Relaxed crystal structures

Ag2Hg2GeO5 (I41/amd), relaxed in r2SCAN+rVV10:
{"group": "I4_1/amd", "origin": 2, "cell": {"a": 6.318, "c": 14.232}, "sites": [["Ag", "8e", 0, 0.25, 0.1674], ["Hg", "8c", 0, 0, 0], ["Ge", "4b", 0, 0.25, 0.375], ["O", "4a", 0, 0.75, 0.125], ["O", "16h", 0, 0.0278, 0.3003]]}

Ag2Hg2GeO5 (C2), relaxed in r2SCAN+rVV10:
{"group": "I2", "cell": {"a": 8.108, "b": 4.678, "c": 7.933, "beta": 95.51}, "sites": [["Ge", "2a", 0, 0, 0], ["O", "2b", 0, 0.1945, 0.5], ["O", "4c", 0.1159, 0.2179, 0.1529], ["O", "4c", 0.8569, 0.8155, 0.1098], ["Hg", "4c", 0.3072, 0.4464, 0.0688], ["Ag", "4c", 0.9179, 0.5219, 0.3129]]}

Ag2Hg2GeO5 (P1), relaxed in r2SCAN+rVV10:
{"group": "P1", "cell": {"a": 6.055, "b": 6.088, "c": 4.71, "alpha": 71.02, "beta": 67.22, "gamma": 82.78}, "sites": [["Ge", "1a", 0, 0, 0], ["O", "1a", 0.5095, 0.5009, 0.2384], ["O", "1a", 0.2662, 0.9633, 0.0872], ["O", "1a", 0.7353, 0.0252, 0.3151], ["O", "1a", 0.9795, 0.7303, 0.9413], ["O", "1a", 0.0429, 0.2475, 0.666], ["Hg", "1a", 0.3933, 0.2282, 0.1599], ["Ag", "1a", 0.6304, 0.7566, 0.7618], ["Hg", "1a", 0.2452, 0.6196, 0.5909], ["Ag", "1a", 0.776, 0.3794, 0.4626]]}

Ag2Hg2GeO5 (C2), relaxed in r2SCAN+rVV10:
{"group": "C2", "cell": {"a": 15.454, "b": 5.009, "c": 8.182, "beta": 106.6}, "sites": [["O", "4c", 0.1478, 0, 0.0169], ["O", "4c", 1.0052, 0.5756, 0.2787], ["Hg", "4c", 0.0655, 0.2709, 0.856], ["Hg", "4c", 0.0862, 0.7861, 0.166], ["O", "4c", 0.296, 0.7034, 0.2494], ["O", "4c", 0.4006, 0.5873, 0.5942], ["Ge", "4c", 0.3047, 0.7357, 0.4657], ["O", "4c", 0.2951, 0.0825, 0.5048], ["Ag", "4c", 0.2414, 0.3282, 0.1298], ["Ag", "4c", 0.4154, 0.2975, 0.3904]]}

Ag2GeO3 (Pnma), no spin, relaxed in r2SCAN+rVV10:
{"group": "Pnma", "cell": {"a": 5.053, "b": 9.753, "c": 6.812}, "sites": [["Ag", "8d", 0.2048, 0.1017, 0.1562], ["Ge", "4c", 0.1873, 0.25, 0.6093], ["O", "4c", 0.3364, 0.25, 0.8475], ["O", "8d", 0.2331, 0.6009, 0.9853]]}

Ag2Hg2GeO5 (P2/c), relaxed in r2SCAN+rVV10:
{"group": "P2/c", "cell": {"a": 8.117, "b": 4.851, "c": 11.081, "beta": 134.66}, "sites": [["Ge", "2e", 0, 0.2101, 0.25], ["O", "2f", 0.5, 0.5515, 0.25], ["O", "4g", 0.9402, 0.4001, 0.3469], ["O", "4g", 0.2425, 0.9887, 0.405], ["Hg", "4g", 0.6402, 0.7836, 0.1877], ["Ag", "4g", 0.8174, 1.2197, 0.451]]}

Ag2Hg2GeO5 (C2), no spin, relaxed in r2SCAN+rVV10:
{"group": "I2", "cell": {"a": 8.107, "b": 4.678, "c": 7.934, "beta": 95.52}, "sites": [["Ge", "2a", 0, 0, 0], ["O", "2b", 0, 0.1946, 0.5], ["O", "4c", 0.1159, 0.218, 0.1529], ["O", "4c", 0.8569, 0.8155, 0.1098], ["Hg", "4c", 0.3072, 0.4465, 0.0688], ["Ag", "4c", 0.9178, 0.5219, 0.3129]]}

Ag2Hg2GeO5 (P-4), relaxed in r2SCAN+rVV10:
{"group": "P-4", "cell": {"a": 7.997, "c": 4.696}, "sites": [["Ge", "1a", 0, 0, 0], ["Ge", "1d", 0.5, 0.5, 0.5], ["O", "2g", 0, 0.5, 0.708], ["O", "4h", 0.1527, 0.1048, 0.2019], ["Hg", "4h", 0.0874, 0.3109, 0.4443], ["O", "4h", 0.6437, 0.6223, 0.6958], ["Ag", "4h", 0.5639, 0.81, 0.9808]]}

Ag2Hg2GeO5 (C2), relaxed in r2SCAN+rVV10:
{"group": "C2", "cell": {"a": 11.332, "b": 4.691, "c": 11.339, "beta": 90.12}, "sites": [["Ge", "4c", 0.7378, 0, 0.247], ["O", "2a", 0, 0.7007, 0], ["O", "2b", 0, 0.2982, 0.5], ["O", "4c", 0.8668, 0.2102, 0.2704], ["O", "4c", 0.6048, 0.1864, 0.2396], ["O", "4c", 0.7291, 0.8049, 0.3821], ["O", "4c", 0.7618, 0.7987, 0.1203], ["Hg", "4c", 0.9329, 0.4458, 0.1325], ["Ag", "4c", 0.5525, 0.4826, 0.3696], ["Hg", "4c", 0.8667, 0.5619, 0.4404], ["Ag", "4c", 0.6284, 0.5144, 0.0594]]}

Ag2Hg2GeO5 (P21), relaxed in r2SCAN+rVV10:
{"group": "P2_1", "cell": {"a": 8.087, "b": 4.695, "c": 7.966, "beta": 88.85}, "sites": [["Ge", "2a", 0.7618, 0, 0.7457], ["O", "2a", 0.2615, 0.7503, 0.7565], ["O", "2a", 0.8767, 0.204, 0.8933], ["O", "2a", 0.6497, 0.1922, 0.6012], ["O", "2a", 0.6133, 0.8171, 0.875], ["O", "2a", 0.9072, 0.7898, 0.639], ["Hg", "2a", 0.0656, 0.472, 0.8106], ["Ag", "2a", 0.4487, 0.458, 0.6624], ["Hg", "2a", 0.6735, 0.5326, 0.0582], ["Ag", "2a", 0.8148, 0.5399, 0.4401]]}

Ag2Hg2GeO5 (C2), relaxed in r2SCAN:
{"group": "I2", "cell": {"a": 8.113, "b": 4.718, "c": 8.014, "beta": 94.79}, "sites": [["Ge", "2a", 0, 0, 0], ["O", "2b", 0, 0.1988, 0.5], ["O", "4c", 0.1172, 0.2155, 0.1497], ["O", "4c", 0.8587, 0.8145, 0.1115], ["Hg", "4c", 0.3067, 0.4507, 0.0678], ["Ag", "4c", 0.9189, 0.522, 0.3123]]}
